Relaxed crystal structures

K3Sr2SbO6 (C2/m), relaxed in r2SCAN:
{"group": "C2/m", "cell": {"a": 6.126, "b": 10.603, "c": 6.474, "beta": 108.59}, "sites": [["K", "2a", 0, 0, 0], ["K", "4g", 0, 0.3359, 0], ["Sr", "4h", 0, 0.1669, 0.5], ["Sb", "2d", 0, 0.5, 0.5], ["O", "4i", 0.287, 0, 0.6869], ["O", "8j", 0.2011, 0.362, 0.6889]]}

K3Cd2SbO6 (C2/m), relaxed in r2SCAN:
{"group": "C2/m", "cell": {"a": 5.797, "b": 10.029, "c": 6.353, "beta": 107.64}, "sites": [["K", "2a", 0, 0, 0], ["K", "4g", 0, 0.324, 0], ["Cd", "4h", 0, 0.1659, 0.5], ["Sb", "2d", 0, 0.5, 0.5], ["O", "4i", 0.2735, 0, 0.6895], ["O", "8j", 0.2084, 0.3542, 0.6859]]}
